Relaxed structures from a DFT study of an adatom of Ti on free-standing monolayer SnS (puckered)

They can include metastable forms and reference structures, such as a clean host or a free molecule. Learned potentials proposed many of the starting structures, and made any amorphous part.

A slab (S98Sn98Ti, net moment 2 μB), relaxed in r2SCAN+rVV10:
197
Lattice="27.7113 0 0 0 30.4743 0 0 0 19" pbc="T T F"
S 25.744 7.499 7.843
Sn 0.223 8.998 7.758
Sn 23.553 9.023 7.796
Sn 0.046 13.25 7.936
Sn 23.719 13.254 7.928
Sn 3.948 8.666 8.037
Sn 7.904 8.67 8.014
Sn 11.862 8.679 8.016
Sn 15.815 8.709 8.014
Sn 19.774 8.719 8.026
Sn 7.941 13.102 8.017
Sn 11.856 13.099 8.019
Sn 15.782 13.123 8.012
Sn 4.039 13.158 8.007
Sn 19.712 13.175 8.008
Sn 3.896 4.128 8.142
Sn 7.903 4.263 8.113
Sn 11.88 4.301 8.089
Sn 15.861 4.305 8.111
Sn 0.028 17.52 8.054
Sn 3.994 17.502 8.083
Sn 7.918 17.473 8.097
Sn 11.86 17.487 8.084
Sn 15.816 17.463 8.102
Sn 19.766 17.47 8.078
Sn 23.741 17.508 8.054
Sn 15.842 21.732 8.149
Sn 3.899 0.034 8.235
Sn 19.842 4.277 8.152
Sn 0.007 21.825 8.158
Sn 3.966 21.827 8.159
Sn 7.914 21.821 8.156
Sn 11.874 21.779 8.162
Sn 19.789 21.778 8.164
Sn 23.749 21.808 8.16
Sn 11.901 25.984 8.167
Sn 7.914 26.135 8.206
Sn 15.839 26.052 8.198
Sn 19.789 26.108 8.234
Sn 23.737 26.125 8.24
Sn 27.7 26.137 8.231
Sn 3.95 26.175 8.225
Sn 7.949 30.287 8.166
Sn 11.896 30.395 8.174
Sn 15.839 30.397 8.176
Sn 19.782 30.403 8.235
Sn 27.687 30.471 8.236
S 25.736 11.516 8.255
Sn 23.695 30.439 8.25
S 25.628 2.275 8.438
S 1.898 7.007 8.448
S 5.959 11.371 8.426
S 9.892 11.351 8.437
S 13.83 11.365 8.437
S 17.773 11.401 8.421
S 2.008 11.457 8.406
S 21.762 11.454 8.396
S 25.743 15.759 8.43
S 9.908 2.575 8.55
Sn 23.886 4.375 8.455
Sn 27.085 4.644 8.488
S 9.888 6.946 8.464
S 5.918 6.956 8.471
S 13.853 6.965 8.466
S 17.812 7.006 8.482
S 21.826 7.054 8.462
S 5.927 15.711 8.505
S 9.887 15.733 8.495
S 13.831 15.736 8.494
S 17.833 15.676 8.499
S 21.768 15.737 8.466
S 2.004 15.757 8.464
S 25.735 20.059 8.549
S 5.963 2.518 8.602
S 13.876 2.59 8.555
S 17.834 2.587 8.6
S 9.864 20.047 8.564
S 13.9 19.966 8.559
S 17.842 20.003 8.58
S 21.78 20.039 8.561
S 1.98 20.067 8.554
S 5.927 20.067 8.573
S 9.985 24.228 8.598
S 13.892 24.266 8.623
S 17.825 24.336 8.639
S 1.964 24.397 8.639
S 5.911 24.408 8.623
S 21.769 24.364 8.65
S 25.721 24.378 8.642
S 6.115 28.466 8.616
S 9.971 28.626 8.63
S 17.782 28.639 8.628
S 13.871 28.676 8.618
S 2.18 2.213 8.652
S 21.751 2.533 8.67
S 21.727 28.647 8.731
S 1.949 28.721 8.697
S 25.691 28.724 8.702
Sn 25.787 7.421 10.333
S 27.64 9.316 10.33
S 23.854 9.279 10.365
S 7.922 9.159 10.536
S 11.865 9.164 10.537
S 15.805 9.197 10.534
S 19.772 9.287 10.537
S 0.002 13.583 10.481
S 23.771 13.58 10.475
S 3.974 4.804 10.636
S 7.923 4.797 10.626
S 11.88 4.804 10.608
S 15.836 4.832 10.625
S 3.96 9.239 10.551
S 3.944 13.509 10.561
S 7.922 13.529 10.556
S 11.858 13.524 10.553
S 15.802 13.54 10.553
S 19.825 13.491 10.564
S 7.894 17.849 10.636
S 15.866 17.791 10.645
S 19.813 17.822 10.623
S 23.763 17.848 10.598
S 0.008 17.862 10.597
S 3.956 17.865 10.625
S 11.855 17.864 10.626
S 8.001 0.351 10.691
S 11.903 0.425 10.694
S 15.82 0.412 10.703
S 19.781 4.897 10.655
S 11.926 22.065 10.703
S 15.863 22.108 10.691
S 3.951 22.199 10.697
S 7.9 22.202 10.696
S 19.801 22.152 10.706
S 23.754 22.168 10.703
S 27.708 22.181 10.7
S 8.06 26.35 10.747
S 11.935 26.439 10.703
S 15.82 26.473 10.729
S 4.205 0.111 10.769
S 19.701 0.329 10.751
S 23.687 0.394 10.832
S 27.674 0.416 10.817
Sn 25.735 11.194 10.789
S 3.954 26.545 10.772
S 19.75 26.48 10.782
S 23.731 26.493 10.784
S 27.695 26.519 10.769
Sn 25.676 1.99 10.936
S 0.434 4.411 10.921
Sn 2.097 11.074 10.92
Sn 21.659 11.107 10.912
S 23.417 4.636 11.007
Sn 2.045 6.538 10.987
Sn 5.961 6.524 11.005
Sn 9.897 6.537 11.005
Sn 13.843 6.556 11.005
Sn 17.773 6.59 11.021
Sn 21.692 6.68 11.016
Sn 5.988 10.922 10.957
Sn 9.896 10.898 10.966
Sn 13.819 10.917 10.967
Sn 17.738 10.965 10.954
Sn 1.997 15.31 10.984
Sn 5.967 15.26 11.025
Sn 9.897 15.265 11.018
Sn 13.818 15.269 11.018
Sn 17.772 15.263 11.021
Sn 21.768 15.3 10.988
Sn 25.741 15.337 10.958
Sn 5.999 2.005 11.128
Sn 9.924 2.142 11.082
Sn 17.791 2.119 11.127
Sn 13.855 2.17 11.091
Sn 17.815 19.547 11.106
Sn 1.991 19.612 11.077
Sn 5.938 19.606 11.094
Sn 9.885 19.602 11.092
Sn 13.85 19.581 11.089
Sn 21.773 19.576 11.083
Sn 25.74 19.598 11.07
Sn 9.905 23.918 11.131
Sn 5.941 23.955 11.149
Sn 13.862 28.206 11.145
Sn 2.035 2.121 11.18
Sn 21.68 2.178 11.202
Ti 25.799 4.857 11.22
Sn 13.865 23.823 11.154
Sn 1.976 23.928 11.158
Sn 17.809 23.873 11.162
Sn 21.771 23.892 11.17
Sn 25.731 23.915 11.164
Sn 9.942 28.138 11.16
Sn 21.719 28.2 11.242
Sn 25.709 28.226 11.217
Sn 1.99 28.26 11.211
Sn 5.965 28.29 11.15
Sn 17.783 28.251 11.167

A slab (S50Sn50Ti, charge -1, net moment 1 μB), relaxed in r2SCAN+rVV10:
101
Lattice="19.7938 0 0 0 21.7673 0 0 0 19" pbc="T T F"
Sn 0.027 17.361 7.221
Sn 4.003 17.377 7.217
Sn 11.851 0.004 7.329
Sn 4.032 13.001 7.316
Sn 15.844 13.031 7.342
Sn 0.052 13.055 7.256
Sn 7.939 17.388 7.258
Sn 11.862 17.396 7.287
Sn 15.824 17.387 7.264
Sn 3.933 21.724 7.268
Sn 7.871 21.748 7.277
Sn 19.787 21.727 7.28
Sn 15.821 21.757 7.338
Sn 7.878 4.327 7.446
Sn 15.749 8.581 7.427
Sn 3.969 8.661 7.448
Sn 19.779 8.775 7.414
Sn 7.985 12.939 7.374
Sn 11.889 12.978 7.386
Sn 3.908 4.408 7.459
Sn 19.741 4.37 7.471
Sn 11.807 4.256 7.557
Sn 15.748 4.3 7.569
Sn 8.022 8.62 7.559
Sn 12.057 8.528 7.743
S 2.009 15.64 7.661
S 5.982 15.646 7.682
S 9.9 15.657 7.734
S 13.838 15.67 7.724
S 17.815 15.66 7.68
S 1.975 19.975 7.657
S 5.868 19.964 7.652
S 9.868 20.028 7.701
S 13.84 20.018 7.728
S 17.813 19.996 7.689
S 9.792 2.492 7.769
S 1.934 2.647 7.816
S 5.877 2.637 7.804
S 17.798 2.568 7.839
S 17.804 7.002 7.785
S 5.989 11.235 7.822
S 2.031 11.317 7.767
S 17.864 11.373 7.759
S 13.823 2.498 7.882
S 5.962 6.937 7.92
S 1.93 6.983 7.882
S 9.95 11.22 7.896
S 13.867 11.324 7.901
S 9.994 6.877 8.065
S 14.022 6.881 8.433
S 0.015 17.81 9.741
S 3.961 17.799 9.737
S 0.034 0.312 9.809
S 7.8 0.301 9.79
S 3.909 0.371 9.804
S 4.007 13.525 9.818
S 0.044 13.551 9.775
S 15.838 17.833 9.787
S 7.906 17.861 9.776
S 11.852 17.859 9.806
S 15.85 0.318 9.88
S 11.823 0.356 9.87
Ti 17.579 5.995 9.939
S 0.022 9.231 9.929
S 15.916 9.451 9.86
S 7.933 13.503 9.869
S 11.882 13.533 9.892
S 15.858 13.568 9.853
S 7.868 4.689 9.996
S 3.885 4.801 9.991
S 19.697 4.863 10.025
S 3.966 9.14 9.962
S 11.688 4.353 10.072
S 7.95 9.118 10.063
S 15.841 4.425 10.174
S 11.949 9.19 10.206
Sn 2.035 15.275 10.203
Sn 5.966 15.267 10.225
Sn 17.86 15.282 10.223
Sn 1.997 19.529 10.192
Sn 5.94 19.595 10.195
Sn 9.868 19.614 10.236
Sn 13.847 19.563 10.25
Sn 17.832 19.551 10.216
Sn 1.965 2.083 10.306
Sn 5.925 2.059 10.305
Sn 9.904 2.189 10.336
Sn 2.003 10.926 10.312
Sn 9.892 15.259 10.271
Sn 13.868 15.285 10.262
Sn 13.808 2.041 10.406
Sn 17.828 2.018 10.35
Sn 5.907 6.459 10.434
Sn 1.897 6.599 10.416
Sn 5.965 10.862 10.365
Sn 9.927 10.875 10.449
Sn 17.933 11.075 10.352
Sn 9.959 6.254 10.549
Sn 13.866 11.019 10.47
Sn 14.341 6.425 11.026
Sn 16.792 7.929 11.783

A slab (S50Sn50Ti, charge -1, net moment 3 μB), relaxed in rev-vdW-DF2:
101
Lattice="20.2639 0 0 0 21.2164 0 0 0 19" pbc="T T F"
Sn 0.032 12.775 7.445
Sn 16.028 4.298 7.5
Sn 16.189 8.368 7.501
Sn 4.066 12.707 7.539
Sn 16.211 12.784 7.533
Sn 0.026 17.034 7.521
Sn 4.104 17.001 7.491
Sn 8.108 17.019 7.537
Sn 4.062 0.109 7.645
Sn 8.088 0.086 7.648
Sn 8.154 12.679 7.579
Sn 12.184 12.725 7.582
Sn 12.142 17.035 7.561
Sn 16.209 17.072 7.568
Sn 0.001 0.063 7.692
Sn 12.126 0.082 7.677
Sn 0.009 4.311 7.748
Sn 4.026 8.49 7.687
Sn 20.12 8.46 7.671
Sn 16.211 0.144 7.799
Sn 4.04 4.342 7.777
Sn 8.129 4.309 7.789
Sn 8.178 8.471 7.759
S 6.092 15.161 7.839
Sn 12.177 4.272 7.924
S 18.124 6.584 7.917
Sn 12.323 8.391 7.882
S 2.007 10.918 7.904
S 18.271 11.059 7.869
S 2.062 15.234 7.857
S 10.141 15.228 7.907
S 14.169 15.258 7.916
S 18.244 15.259 7.87
S 2.023 19.512 7.912
S 6.061 19.485 7.949
S 10.093 19.468 7.94
S 6.108 10.897 7.956
S 10.198 10.873 7.992
S 14.198 10.995 8.026
S 14.222 19.534 8.012
S 18.238 19.472 8.017
S 2.037 2.486 8.096
S 6.072 2.544 8.1
S 10.129 2.468 8.122
S 1.936 6.718 8.099
S 6.083 6.709 8.113
S 10.228 6.684 8.223
S 14.23 2.487 8.31
S 18.146 2.77 8.45
S 14.435 6.551 8.416
Ti 17.832 5.139 9.856
S 16.313 9.143 10.005
S 0.038 13.156 10.007
S 4.076 17.307 10.047
S 4.053 13.072 10.083
S 8.124 13.092 10.119
S 12.166 13.119 10.138
S 16.228 13.182 10.091
S 0.048 17.312 10.087
S 8.08 17.293 10.092
S 16.214 17.323 10.142
S 12.148 17.352 10.123
S 12.072 0.22 10.234
S 8.059 0.318 10.214
S 4.047 0.351 10.228
S 4.028 8.884 10.23
S 20.161 8.881 10.207
S 0.071 0.249 10.252
S 3.984 4.664 10.339
S 20.174 4.684 10.349
S 8.122 8.864 10.298
S 16.246 0.257 10.388
S 8.107 4.605 10.36
S 12.252 8.884 10.392
Sn 2.073 14.93 10.43
Sn 6.092 14.914 10.418
Sn 18.272 14.956 10.438
S 12.123 4.434 10.479
Sn 1.98 10.696 10.485
Sn 6.089 10.669 10.543
Sn 18.279 10.893 10.489
Sn 10.122 14.928 10.479
Sn 14.183 14.958 10.482
Sn 2.059 19.124 10.486
Sn 6.116 19.117 10.507
Sn 10.147 19.204 10.518
Sn 2.041 2.135 10.64
Sn 6.108 2.129 10.648
Sn 10.184 10.648 10.583
Sn 14.18 10.782 10.614
Sn 14.167 19.141 10.568
Sn 18.265 19.082 10.565
Sn 10.219 2.171 10.694
Sn 6.061 6.411 10.679
Sn 1.903 6.504 10.679
Sn 10.231 6.303 10.788
Sn 18.25 1.954 10.941
Sn 14.225 2.161 10.887
Sn 14.926 6.343 11.02
S 16.171 4.046 11.175
Sn 17.691 7.497 11.555

A slab (S98Sn98Ti, charge -1, net moment 3 μB), relaxed in r2SCAN+rVV10:
197
Lattice="27.7113 0 0 0 30.4743 0 0 0 19" pbc="T T F"
Sn 3.959 13.027 7.442
Sn 0.015 13.076 7.393
Sn 0.011 17.432 7.393
Sn 3.993 17.419 7.387
Sn 7.958 17.391 7.406
Sn 11.92 17.378 7.432
Sn 23.738 17.43 7.431
Sn -0.001 21.787 7.415
Sn 3.975 21.76 7.388
Sn 7.939 21.756 7.385
Sn 11.894 21.776 7.399
Sn 15.844 21.789 7.415
Sn 19.793 21.802 7.44
Sn 23.744 21.805 7.44
Sn 3.958 26.125 7.439
Sn 7.906 26.114 7.426
Sn 11.858 26.115 7.411
Sn 15.824 26.156 7.428
Sn 7.888 0.035 7.545
Sn 23.551 4.352 7.542
Sn 23.677 8.438 7.54
Sn 7.948 13.011 7.478
Sn 11.945 12.985 7.523
Sn 23.74 13.055 7.489
Sn 15.864 17.386 7.461
Sn 19.787 17.414 7.465
Sn 27.705 26.149 7.49
Sn 19.805 26.173 7.476
Sn 23.754 26.184 7.522
Sn 15.788 30.448 7.511
Sn 11.837 30.463 7.513
Sn 19.765 0.018 7.586
Sn 27.685 0.019 7.637
Sn 3.943 0.07 7.579
Sn 7.903 4.389 7.633
Sn 11.879 4.369 7.644
Sn 27.576 8.607 7.592
Sn 3.913 8.677 7.573
Sn 7.922 8.681 7.594
Sn 11.932 8.663 7.639
Sn 15.921 12.948 7.567
Sn 19.824 12.986 7.568
Sn 15.84 4.301 7.694
Sn 0.026 4.401 7.732
Sn 3.926 4.385 7.68
Sn 15.96 8.608 7.744
Sn 23.774 0.113 7.762
S 2.003 15.709 7.827
S 5.966 15.671 7.831
S 25.732 15.707 7.839
S 1.981 20.038 7.814
S 5.952 20.017 7.81
S 9.914 20.021 7.817
S 13.875 20.044 7.836
S 25.727 20.056 7.84
S 5.924 24.374 7.83
S 9.862 24.36 7.824
S 13.829 24.378 7.817
S 17.833 24.43 7.848
Sn 19.76 4.255 7.867
S 25.64 6.792 7.926
Sn 19.976 8.462 7.894
S 1.973 11.314 7.879
S 5.945 11.297 7.918
S 25.759 11.392 7.877
S 9.936 15.648 7.856
S 13.893 15.645 7.89
S 17.834 15.663 7.929
S 21.764 15.697 7.902
S 17.819 20.056 7.859
S 21.772 20.06 7.862
S 1.981 24.389 7.852
S 21.782 24.416 7.894
S 25.733 24.41 7.89
S 9.844 28.743 7.908
S 13.774 28.683 7.876
S 17.772 28.695 7.875
S 1.963 28.78 7.934
S 5.918 28.77 7.931
S 9.881 2.646 8.026
S 13.831 2.602 8.04
S 5.919 6.97 8.046
S 13.919 11.246 8.016
S 9.933 11.285 7.962
S 21.799 11.313 8.049
S 25.732 28.737 8.04
S 21.836 28.809 8.002
S 17.749 2.486 8.065
S 1.992 2.598 8.1
S 5.916 2.655 8.057
S 13.905 6.934 8.122
S 1.905 6.963 8.072
S 9.909 6.959 8.064
S 17.888 11.22 8.058
S 21.792 2.569 8.31
S 17.917 6.859 8.284
S 25.651 2.937 8.469
S 21.966 6.706 8.517
Ti 25.302 5.309 9.872
S 0.027 13.572 9.92
S 0.013 17.882 9.919
S 3.978 17.869 9.913
S 7.941 17.854 9.928
S 11.899 17.865 9.95
S 0.012 22.205 9.945
S 3.968 22.181 9.917
S 7.912 22.183 9.914
S 11.873 22.208 9.923
S 15.837 22.249 9.937
S 11.826 26.499 9.942
S 15.798 26.525 9.948
S 15.741 0.28 10.039
S 23.874 9.348 9.982
S 3.967 13.53 9.957
S 7.931 13.515 9.99
S 11.906 13.504 10.03
S 23.782 13.579 10.006
S 15.843 17.881 9.977
S 19.794 17.898 9.986
S 23.76 17.889 9.956
S 19.785 22.233 9.966
S 23.755 22.222 9.972
S 0.035 26.514 10.026
S 3.96 26.537 9.967
S 7.896 26.513 9.959
S 19.797 26.586 10.002
S 19.683 0.244 10.104
S 3.969 0.409 10.128
S 7.898 0.425 10.087
S 11.825 0.373 10.051
S 3.941 9.189 10.078
S 7.916 9.18 10.107
S 27.672 9.194 10.077
S 15.87 13.502 10.07
S 19.828 13.526 10.083
S 23.752 26.536 10.062
S 0.049 0.353 10.163
S 15.804 4.693 10.237
S 7.896 4.806 10.166
S 11.863 4.774 10.182
S 3.902 4.853 10.202
S 15.881 9.127 10.247
S 11.894 9.151 10.155
S 23.806 0.365 10.319
S 27.69 4.859 10.278
S 19.897 9.154 10.346
Sn 2.001 19.61 10.345
Sn 5.963 19.601 10.343
Sn 9.916 19.605 10.348
S 19.659 4.433 10.387
Sn 1.949 10.929 10.423
Sn 25.816 11.077 10.446
Sn 13.887 15.247 10.426
Sn 2.007 15.291 10.36
Sn 5.95 15.265 10.365
Sn 9.92 15.252 10.391
Sn 21.799 15.3 10.436
Sn 25.766 15.314 10.375
Sn 13.865 19.622 10.368
Sn 17.815 19.638 10.391
Sn 21.778 19.632 10.391
Sn 25.747 19.62 10.367
Sn 1.997 23.932 10.378
Sn 5.946 23.917 10.359
Sn 9.898 23.935 10.356
Sn 25.741 23.944 10.411
Sn 13.851 23.986 10.353
Sn 17.806 23.996 10.379
Sn 21.768 23.965 10.415
Sn 9.885 28.234 10.425
Sn 5.937 28.255 10.441
Sn 13.85 28.254 10.409
Sn 17.819 28.367 10.428
Sn 13.852 2.041 10.547
Sn 9.893 2.134 10.537
Sn 5.929 10.926 10.461
Sn 9.912 10.902 10.503
Sn 17.835 15.259 10.463
Sn 25.746 28.23 10.547
Sn 1.985 28.274 10.463
Sn 21.759 28.305 10.519
Sn 1.987 2.135 10.608
Sn 17.849 2.08 10.609
Sn 5.938 2.157 10.569
Sn 5.902 6.548 10.58
Sn 9.893 6.52 10.592
Sn 13.872 6.465 10.643
Sn 1.883 6.637 10.628
Sn 13.899 10.871 10.56
Sn 17.875 10.86 10.608
Sn 21.797 10.98 10.595
Sn 17.881 6.278 10.796
Sn 25.763 2.004 10.899
Sn 21.8 2.175 10.864
S 23.611 4.164 11.115
Sn 22.364 6.389 11.122
Sn 24.996 7.647 11.615

A slab (S50Sn50Ti, charge -2, net moment 2 μB), relaxed in r2SCAN+rVV10:
101
Lattice="19.7938 0 0 0 21.7673 0 0 0 19" pbc="T T F"
Sn 19.779 0.016 7.218
S 18.007 2.358 7.237
Sn 0.05 4.33 7.339
Sn 7.936 17.343 7.341
Sn 0.01 17.395 7.267
Sn 3.984 17.396 7.297
Sn 15.818 17.42 7.346
Sn 3.966 21.652 7.261
Sn 7.895 21.748 7.339
Sn 11.833 0.043 7.426
Sn 15.74 0.074 7.364
Sn 0.018 13.033 7.375
Sn 3.992 12.99 7.437
Sn 11.871 17.415 7.403
Sn 3.993 4.414 7.478
Sn 7.997 12.962 7.522
Sn 15.822 13.023 7.482
Sn 7.971 4.349 7.581
Sn 15.761 8.263 7.639
Sn 3.963 8.708 7.59
Sn 11.926 12.964 7.552
S 2.04 2.637 7.732
Sn 15.976 4.366 7.667
Sn 8.052 8.645 7.729
Sn 19.597 8.571 7.678
S 1.98 15.667 7.721
S 17.801 15.679 7.749
S 2.051 19.894 7.658
S 5.934 19.93 7.698
S 9.866 20.015 7.73
S 17.764 20.094 7.662
S 5.938 2.663 7.85
Sn 11.988 4.317 7.795
S 5.974 15.595 7.759
S 13.846 15.691 7.837
S 13.817 20.038 7.787
S 9.859 2.543 7.921
S 1.982 11.278 7.879
S 17.832 11.369 7.886
S 9.936 15.642 7.852
S 1.928 7.003 7.958
S 5.976 6.99 8.047
Sn 12.119 8.426 7.965
S 9.973 11.227 8.041
S 5.982 11.263 7.959
S 13.891 11.292 8.072
S 13.94 2.635 8.217
S 17.713 6.784 8.345
S 10.001 6.895 8.288
S 14.024 6.648 8.702
S 0.024 0.378 9.746
S 3.93 0.351 9.774
Sn 17.706 2.319 9.76
S 3.974 17.788 9.817
S 7.915 17.836 9.836
S 15.861 17.907 9.849
S 19.786 17.888 9.765
S 7.814 0.306 9.853
S 11.752 0.269 9.943
S 15.901 0.442 9.909
S 19.733 4.659 9.904
S 0.022 13.58 9.876
S 3.959 13.552 9.923
S 11.871 17.913 9.916
S 3.895 4.785 10.017
S 15.943 9.375 10.045
S 7.945 13.521 10.01
S 11.914 13.555 10.049
S 15.865 13.606 9.98
S 7.859 4.691 10.132
S 3.945 9.157 10.107
S 19.778 9.217 10.138
Sn 1.931 2.098 10.247
Ti 17.269 5.205 10.221
S 7.935 9.165 10.228
Sn 1.995 19.603 10.184
Sn 5.955 19.567 10.243
Sn 17.843 19.698 10.202
Sn 5.899 2.034 10.336
S 11.731 4.394 10.327
Sn 2.007 15.326 10.265
Sn 5.95 15.308 10.299
Sn 17.857 15.351 10.29
Sn 13.856 19.632 10.302
Sn 9.895 19.698 10.287
Sn 9.92 2.116 10.449
Sn 1.817 6.441 10.445
S 11.956 9.194 10.392
Sn 1.976 10.928 10.425
Sn 9.899 15.288 10.386
Sn 13.884 15.331 10.371
Sn 5.892 6.45 10.538
Sn 5.938 10.892 10.498
Sn 17.91 11.091 10.454
Sn 9.93 10.901 10.587
Sn 13.872 11.001 10.622
Sn 13.88 2.096 10.711
Sn 9.942 6.229 10.762
Sn 14.32 6.397 11.329
S 15.573 4.2 11.504
Sn 16.905 7.717 11.782

A slab (S50Sn50Ti, charge -2, net moment 2 μB), relaxed in rev-vdW-DF2:
101
Lattice="20.2639 0 0 0 21.2164 0 0 0 19" pbc="T T F"
S 18.428 2.224 7.197
Sn 20.207 0.063 7.26
Sn 16.094 0.067 7.395
Sn 0 4.304 7.435
Sn 0.001 12.742 7.434
Sn 0.009 16.999 7.353
Sn 4.052 17.042 7.416
Sn 16.173 17.012 7.429
Sn 4.064 21.207 7.404
Sn 8.097 0.079 7.505
Sn 4.061 12.722 7.536
Sn 8.089 16.951 7.477
Sn 12.124 17.011 7.514
Sn 12.098 0.106 7.558
Sn 4.06 4.37 7.594
Sn 8.149 12.706 7.639
Sn 12.179 12.68 7.643
Sn 16.183 12.725 7.567
Sn 8.152 4.322 7.703
Sn 16.302 4.379 7.72
Sn 16.133 8.164 7.673
Sn 4.033 8.538 7.664
S 2.149 19.336 7.708
S 18.162 19.502 7.688
S 2.025 2.55 7.774
Sn 20.057 8.44 7.754
Sn 8.204 8.501 7.799
S 6.112 15.115 7.833
S 2.028 15.229 7.768
S 18.214 15.23 7.774
S 6.075 19.436 7.793
S 10.089 19.471 7.83
S 14.113 19.459 7.829
S 6.079 2.57 7.919
Sn 12.288 4.285 7.891
S 1.996 10.92 7.907
S 18.249 11.028 7.904
S 10.133 15.19 7.928
S 14.144 15.224 7.878
S 10.114 2.476 8.017
S 1.958 6.769 7.967
Sn 12.379 8.331 8.033
S 6.098 10.927 8
S 6.093 6.749 8.068
S 10.193 10.868 8.084
S 14.186 10.959 8.129
S 14.241 2.511 8.23
S 10.219 6.711 8.272
S 18.09 6.597 8.374
S 14.412 6.459 8.736
Sn 18.079 2.239 9.744
S 20.243 0.329 9.84
S 20.255 17.385 9.889
S 3.999 0.35 9.957
S 16.254 0.352 9.98
S 20.145 4.559 10.042
S 0.018 13.191 9.975
S 4.068 17.294 9.98
S 8.059 17.325 10.016
S 16.218 17.376 9.976
S 12.028 0.219 10.117
S 8.002 0.293 10.057
S 16.296 9.175 10.141
S 4.018 13.136 10.067
S 16.234 13.208 10.107
S 12.146 17.383 10.074
S 3.959 4.625 10.164
S 4.006 8.862 10.225
S 8.119 13.099 10.181
S 12.166 13.154 10.189
Sn 1.922 2.135 10.328
S 8.069 4.571 10.285
Ti 17.711 5.067 10.273
S 8.085 8.869 10.348
S 20.205 8.91 10.268
Sn 2.045 14.985 10.349
Sn 2.026 19.173 10.263
Sn 18.253 19.237 10.271
Sn 6.064 14.957 10.404
Sn 14.192 14.987 10.448
Sn 18.268 15.014 10.354
Sn 6.089 19.15 10.37
Sn 10.12 19.233 10.413
Sn 14.167 19.158 10.383
Sn 6.031 2.099 10.454
S 12.062 4.341 10.459
Sn 1.846 6.403 10.51
S 12.223 8.896 10.526
Sn 1.978 10.695 10.49
Sn 18.295 10.902 10.519
Sn 10.102 14.93 10.496
Sn 10.174 2.172 10.584
Sn 6.01 6.373 10.607
Sn 6.056 10.659 10.572
Sn 10.147 10.653 10.662
Sn 14.157 10.782 10.719
Sn 14.207 2.073 10.759
Sn 10.189 6.225 10.8
Sn 14.795 6.302 11.373
S 16.04 4.061 11.588
Sn 17.485 7.564 11.803
